Relaxed point defects in ZnSnN2 (Pna21)

Each is one defect in a periodic cell, named by the atoms that it adds and removes. Nearby atoms may have rearranged, and its site needn't be the most stable one. Unless it was free, the lattice is the bulk crystal's, which may come from another functional.

Sn in place of one N atom (N31Sn17Zn16, charge -1), relaxed in r2SCAN:
64
Lattice="-5.8461 -6.7331 5.4737 5.8461 -6.7331 5.4737 -5.8461 6.7331 5.4737" pbc="T T T"
Sn -0.536 -0.937 2.769
N -3.338 -2.498 4.649
N -3.429 -5.838 4.831
N -0.486 -4.168 4.799
N -0.487 -0.865 4.832
N -3.425 0.805 4.82
Sn -5.365 -5.864 5.521
Sn 0.521 -5.83 5.494
Sn -2.427 -4.153 5.502
Sn 3.425 -4.216 5.469
Zn 0.475 -2.522 5.518
Zn -2.451 -0.861 5.493
Sn -5.366 0.779 5.498
Sn -2.495 2.515 5.517
Zn -5.363 4.196 5.475
Sn -5.549 -2.773 7.272
N -2.554 -7.562 7.509
N 3.402 -7.531 7.506
N 0.489 -5.877 7.542
N 3.222 -4.298 7.533
N -2.337 -0.775 7.542
N -5.385 4.172 7.517
N -5.392 -6.019 7.587
N -2.31 -4.235 7.577
N 0.488 -2.504 7.552
N -5.383 0.958 7.565
N -2.512 2.537 7.566
Sn 2.423 -9.246 8.06
Sn -0.593 -7.518 8.075
Sn -3.473 -9.248 8.247
Zn -3.43 -5.839 8.206
Zn -0.409 -4.199 8.235
Sn -0.431 -0.79 8.241
Zn -3.428 0.82 8.209
Zn -6.348 2.566 8.238
Zn 2.364 -5.956 8.255
Sn -3.236 -2.485 8.318
Sn -6.493 -0.633 8.317
Zn -6.624 -4.601 8.402
N -0.553 -11.042 10.093
N -0.562 -7.532 10.134
N -3.402 -5.889 10.242
N -3.407 0.835 10.247
Zn 0.482 -9.26 10.347
N -3.419 -9.249 10.318
N -0.439 -4.225 10.274
N -9.259 -2.515 10.273
N -0.453 -0.846 10.307
N -6.387 -4.262 10.367
N -3.342 -2.516 10.408
N -6.393 -0.764 10.401
Zn -5.388 -2.517 10.852
Zn -2.443 -7.564 10.96
Sn -5.322 -5.924 10.963
Sn -2.374 -4.249 10.958
Zn -8.365 -0.813 10.96
Zn -2.405 -0.795 10.951
N -2.59 -7.454 13.015
N -5.35 -5.839 13.011
N -2.429 -4.229 13.016
N -5.414 -2.508 12.971
Zn -6.397 -4.222 13.556
Sn -3.409 -9.239 13.674
Zn -3.472 -5.808 13.735

Sn in place of one N atom (N31Sn17Zn16, charge +2, atomic moments summing to 0.7 μB), loosely relaxed in r2SCAN:
64
Lattice="-5.8461 -6.7331 5.4737 5.8461 -6.7331 5.4737 -5.8461 6.7331 5.4737" pbc="T T T"
Sn -0.467 -0.906 2.775
N -3.327 -2.495 4.718
N -3.39 -5.848 4.828
N -0.451 -4.179 4.791
N -0.46 -0.835 4.838
N -3.366 0.84 4.822
Sn -5.318 -5.927 5.497
Sn 0.546 -5.835 5.502
Sn -2.38 -4.172 5.507
Sn 3.41 -4.215 5.467
Zn 0.494 -2.515 5.509
Zn -2.414 -0.834 5.5
Sn -5.31 0.818 5.497
Sn -2.447 2.551 5.533
Zn -5.345 4.19 5.476
Sn -5.654 -2.753 7.066
N -2.503 -7.551 7.54
N 3.465 -7.493 7.514
N 0.488 -2.514 7.54
N -2.411 -0.832 7.55
N -5.341 4.186 7.522
N 0.484 -9.224 7.648
N -5.365 -5.9 7.584
N 0.55 -5.848 7.563
N -2.302 -4.258 7.581
N 3.37 -4.194 7.558
N -5.353 0.874 7.577
N -2.473 2.526 7.589
Sn 2.525 -9.217 8.087
Sn -0.558 -7.465 8.132
Zn -3.391 -5.849 8.231
Zn -0.404 -4.187 8.246
Sn -0.479 -0.829 8.229
Zn -3.402 0.809 8.229
Zn -6.301 2.557 8.234
Sn -3.427 -9.245 8.261
Zn 2.424 -5.92 8.263
Sn -3.278 -2.565 8.297
Sn -6.571 -0.597 8.358
Zn -6.652 -4.698 8.469
Zn 0.532 -9.302 10.03
N -0.503 -11.015 10.221
N -0.49 -7.569 10.24
N -3.391 -9.237 10.33
N -3.375 -5.891 10.262
N -6.325 -4.205 10.328
N -0.424 -4.226 10.284
N -9.236 -2.499 10.302
N -0.452 -0.863 10.3
N -3.379 0.827 10.269
N -3.364 -2.525 10.385
N -6.353 -0.795 10.408
Zn -5.346 -2.5 10.946
Zn -2.39 -0.818 10.944
Zn -2.433 -7.556 10.982
Sn -5.287 -5.906 10.988
Sn -2.356 -4.243 10.962
Zn -8.34 -0.814 10.991
N -2.618 -7.427 13.029
N -5.388 -5.849 13.038
N -2.392 -4.22 13.026
Zn -6.389 -4.236 13.592
Sn -3.442 -9.197 13.711
Zn -3.494 -5.773 13.739

Sn in place of one N atom (N31Sn17Zn16, charge +4, atomic moments summing to 0.7 μB), loosely relaxed in r2SCAN:
64
Lattice="-5.8461 -6.7331 5.4737 5.8461 -6.7331 5.4737 -5.8461 6.7331 5.4737" pbc="T T T"
Sn -0.404 -0.945 2.694
Zn -1.599 1.238 3.579
N -0.433 -4.124 4.733
N 2.487 -5.862 4.792
N -3.348 -5.831 4.767
N -3.333 -2.457 4.759
N -0.472 -0.736 4.77
N -3.287 0.943 4.782
Zn -5.271 -2.397 5.005
Sn 0.515 -5.826 5.388
Sn -2.357 -4.155 5.448
Sn -5.277 0.892 5.438
Zn -5.345 4.246 5.43
Sn -5.253 -5.915 5.463
Sn 3.414 -4.178 5.472
Zn 0.496 -2.474 5.48
Zn -2.412 -0.819 5.507
Sn -2.435 2.714 5.619
N 0.505 -9.202 7.523
N -2.483 -7.547 7.502
N 3.468 -7.492 7.53
N 0.415 -5.827 7.46
N -2.342 -4.233 7.519
N 0.487 -2.482 7.51
N -2.453 -0.831 7.525
N -5.314 0.825 7.517
N -5.298 4.151 7.477
N -5.355 -5.837 7.578
N 3.489 -4.154 7.596
Sn -5.995 -3.716 7.68
N -2.396 2.554 7.66
Sn 2.483 -9.225 8.147
Sn -0.551 -7.509 8.138
Zn 2.204 -6.014 8.068
Zn -3.347 -5.854 8.214
Zn -0.437 -4.147 8.2
Sn -3.309 -2.565 8.242
Sn -6.444 -0.771 8.197
Sn -0.5 -0.807 8.207
Zn -3.386 0.833 8.218
Zn -6.3 2.515 8.182
Sn -3.406 -9.213 8.28
N -0.458 -7.498 10.223
N -3.33 -5.849 10.242
N -6.342 -4.201 10.188
N -0.406 -4.161 10.234
N -3.38 -9.2 10.338
N -3.35 -2.485 10.315
N -9.247 -2.418 10.295
N -6.317 -0.803 10.269
N -0.47 -0.794 10.28
N -0.373 -10.807 10.788
Zn -2.403 -7.52 10.945
Sn -2.334 -4.184 10.94
Zn -5.303 -2.443 10.913
Zn -8.267 -0.765 10.936
Zn -2.406 -0.791 10.929
Sn -5.227 -5.854 10.969
N -2.529 -7.487 12.973
N -5.353 -5.837 13.039
N -2.388 -4.182 13.003
Zn -6.271 -4.15 13.507
Sn -3.445 -9.186 13.706
Zn -3.395 -5.809 13.686

Sn in place of one Zn atom (N32Sn17Zn15, charge +2), loosely relaxed in r2SCAN:
64
Lattice="-5.8461 -6.7331 5.4737 5.8461 -6.7331 5.4737 -5.8461 6.7331 5.4737" pbc="T T T"
Sn -0.505 -0.845 2.744
N -0.456 -4.197 4.779
N -3.396 -2.529 4.795
N -0.483 -0.845 4.815
N -3.388 0.839 4.79
Sn -5.308 -5.953 5.49
Sn 0.53 -5.884 5.471
Sn -2.369 -4.245 5.489
Sn 3.38 -4.219 5.49
Sn -5.355 -2.522 5.458
Zn 0.488 -2.515 5.473
Zn -2.407 -0.804 5.482
Sn -5.312 0.906 5.49
Sn -2.403 2.537 5.474
Zn -5.368 4.21 5.47
N -2.469 -7.561 7.523
N 3.402 -7.554 7.526
N 0.495 -5.872 7.546
N -5.369 -2.509 7.532
N 0.471 -2.528 7.517
N -2.458 -0.839 7.521
N -2.44 2.521 7.548
N -5.377 4.206 7.517
N 0.462 -9.26 7.567
N -5.363 -5.881 7.552
N -2.446 -4.211 7.553
N 3.413 -4.204 7.553
N -5.359 0.848 7.555
Sn 2.433 -9.251 8.143
Sn -0.528 -7.543 8.149
Sn -3.44 -9.261 8.205
Zn -3.412 -5.888 8.217
Zn 2.447 -5.887 8.217
Zn -6.352 -4.245 8.237
Zn -0.476 -4.196 8.201
Sn -0.509 -0.842 8.198
Zn -3.396 0.843 8.201
Zn -6.323 2.54 8.206
Sn -3.391 -2.521 8.255
Sn -6.392 -0.791 8.252
N -0.478 -4.199 10.247
N -3.383 0.827 10.249
N -0.477 -10.951 10.274
N -3.395 -9.249 10.28
N -0.474 -7.559 10.274
N -3.391 -5.896 10.259
N -6.308 -4.196 10.263
N -9.259 -2.52 10.289
N -3.415 -2.519 10.313
N -6.327 -0.844 10.308
N -0.492 -0.846 10.273
N -9.234 0.842 10.252
Sn -5.33 -5.89 10.948
Sn -2.407 -4.216 10.949
Zn -8.298 -0.852 10.946
Zn -2.497 -7.563 10.959
Zn -5.371 -2.53 10.959
Zn -2.43 -0.836 10.95
N -2.456 -7.571 12.995
N -5.364 -5.883 13.023
N -2.433 -4.219 13.024
Zn -6.346 -4.226 13.634
Sn -3.445 -9.256 13.693
Zn -3.417 -5.887 13.675

Zn in place of one Sn atom (N80Sn39Zn41, charge -2), relaxed in r2SCAN:
160
Lattice="0 13.4663 0 5.8461 6.7331 -10.9474 -11.6923 6.7331 -5.4737" pbc="T T T"
N -2.45 12.622 -14.365
N -5.38 17.676 -14.365
N -2.455 19.365 -14.363
N -5.387 24.395 -14.361
N -5.351 14.332 -14.345
N -2.43 15.99 -14.343
N -5.368 21.046 -14.336
N -2.44 22.719 -14.337
Sn -3.447 10.946 -13.689
Sn -0.517 12.621 -13.684
Sn -6.334 12.676 -13.734
Zn -3.453 14.308 -13.73
Zn -6.307 15.952 -13.718
Zn -0.488 15.993 -13.691
Sn -3.44 17.666 -13.692
Sn -6.363 19.353 -13.683
Sn -0.513 19.36 -13.677
Zn -3.412 21.042 -13.679
Zn -6.334 22.732 -13.682
Zn -0.484 22.725 -13.679
N -0.472 9.263 -11.626
N -3.412 10.942 -11.608
N 2.443 10.926 -11.589
N -6.343 12.609 -11.624
N -0.482 12.618 -11.606
N -3.389 14.299 -11.637
N 2.46 14.301 -11.628
N -6.319 16.004 -11.631
N -0.466 16 -11.632
N -3.407 17.68 -11.609
N 2.434 17.677 -11.601
N -6.335 19.356 -11.605
N -0.482 19.362 -11.599
N -3.396 21.035 -11.624
N 2.457 21.036 -11.631
N -6.323 22.722 -11.628
Sn 3.514 9.232 -10.954
Zn -5.378 10.946 -10.96
Zn -8.285 12.624 -10.954
Zn -2.446 12.625 -10.955
Sn -5.342 14.298 -10.978
Sn 0.516 14.308 -10.951
Sn -2.413 15.986 -10.955
Zn -5.369 17.672 -10.953
Zn 3.459 19.367 -10.95
Sn -2.414 9.261 -10.941
Zn 0.498 10.94 -10.947
Zn 3.41 12.609 -10.948
Sn -8.256 15.997 -10.946
Sn 3.445 15.997 -10.949
Zn 0.49 17.68 -10.946
Zn -8.294 19.362 -10.944
Zn -2.439 19.354 -10.945
Sn -5.339 21.04 -10.935
Sn 0.531 21.049 -10.941
Sn -8.264 22.723 -10.935
N 3.385 5.899 -8.889
N 0.478 7.583 -8.865
N 3.403 9.248 -8.871
N -8.293 9.253 -8.868
N -2.447 9.253 -8.864
N -5.384 10.935 -8.898
N 0.465 10.934 -8.894
N -8.312 12.628 -8.895
N -2.462 12.628 -8.9
N 3.385 12.629 -8.892
N -5.37 14.313 -8.888
N 0.478 14.311 -8.875
N -8.296 15.989 -8.867
N -2.444 15.99 -8.875
N 3.4 15.986 -8.872
N -5.385 17.674 -8.896
N 0.466 17.67 -8.892
N -8.31 19.363 -8.899
N -2.457 19.364 -8.89
N -5.371 21.045 -8.86
Zn -3.416 7.574 -8.199
Zn 2.447 7.577 -8.21
Zn -6.345 9.261 -8.193
Zn -0.488 9.259 -8.203
Sn -9.29 10.935 -8.195
Sn -3.444 10.942 -8.206
Sn 2.412 10.928 -8.216
Sn -6.367 12.628 -8.218
Sn -0.521 12.623 -8.216
Zn -9.258 14.307 -8.204
Zn -3.417 14.309 -8.22
Zn 2.437 14.309 -8.209
Zn -6.336 15.991 -8.216
Zn -0.486 15.992 -8.212
Sn -9.296 17.681 -8.201
Sn -3.444 17.675 -8.208
Sn 2.414 17.682 -8.211
Sn -6.377 19.359 -8.196
Sn -0.514 19.36 -8.204
Zn -9.283 21.044 -8.141
N -9.266 7.546 -6.154
N 2.449 7.573 -6.153
N -0.471 9.265 -6.151
N -9.233 14.301 -6.152
N -3.386 14.303 -6.166
N 2.448 14.304 -6.163
N -6.309 15.992 -6.158
N -0.467 15.989 -6.165
N 2.434 4.208 -6.136
N -0.484 5.886 -6.129
N -3.395 7.572 -6.147
N -6.331 9.27 -6.144
N -9.246 10.947 -6.125
N 2.433 10.948 -6.137
N -3.41 10.951 -6.129
N -6.328 12.625 -6.139
N -0.484 12.618 -6.146
N -9.247 17.672 -6.13
N -3.398 17.677 -6.133
N -6.323 19.341 -6.123
Zn 0.484 4.199 -5.469
Zn -2.439 5.893 -5.464
Zn -11.17 7.571 -5.453
Sn -5.348 7.578 -5.472
Sn 0.512 7.575 -5.464
Sn -8.314 9.199 -5.483
Sn -2.412 9.264 -5.464
Zn -11.223 10.878 -5.482
Zn -5.381 10.936 -5.47
Zn 0.479 10.95 -5.456
Zn -8.29 12.612 -5.474
Zn -2.428 12.628 -5.459
Sn -11.177 14.307 -5.466
Sn -5.324 14.304 -5.47
Sn 0.509 14.299 -5.46
Sn -8.254 15.996 -5.468
Sn -2.403 15.989 -5.464
Zn -11.22 17.735 -5.475
Zn -5.357 17.672 -5.466
Zn -8.337 19.4 -5.481
N -5.368 4.199 -3.414
N 0.468 4.203 -3.427
N -2.455 5.89 -3.413
N -5.36 7.577 -3.393
N 0.474 7.579 -3.389
N -2.441 9.257 -3.389
N -5.37 10.942 -3.416
N 0.458 10.955 -3.416
N -2.434 12.635 -3.421
N -5.362 14.313 -3.395
N 0.481 14.313 -3.408
N -2.436 15.982 -3.398
Zn -0.465 2.506 -2.673
Sn -3.427 4.194 -2.713
Sn -0.512 5.883 -2.721
Zn -3.405 7.574 -2.733
Zn -0.478 9.274 -2.724
Sn -3.425 10.957 -2.728
Zn -3.396 14.302 -2.728
Sn -0.5 12.656 -2.642
N -0.435 2.511 -0.684
N -0.459 9.264 -0.676
N -0.477 5.886 -0.65
N -0.484 12.632 -0.613
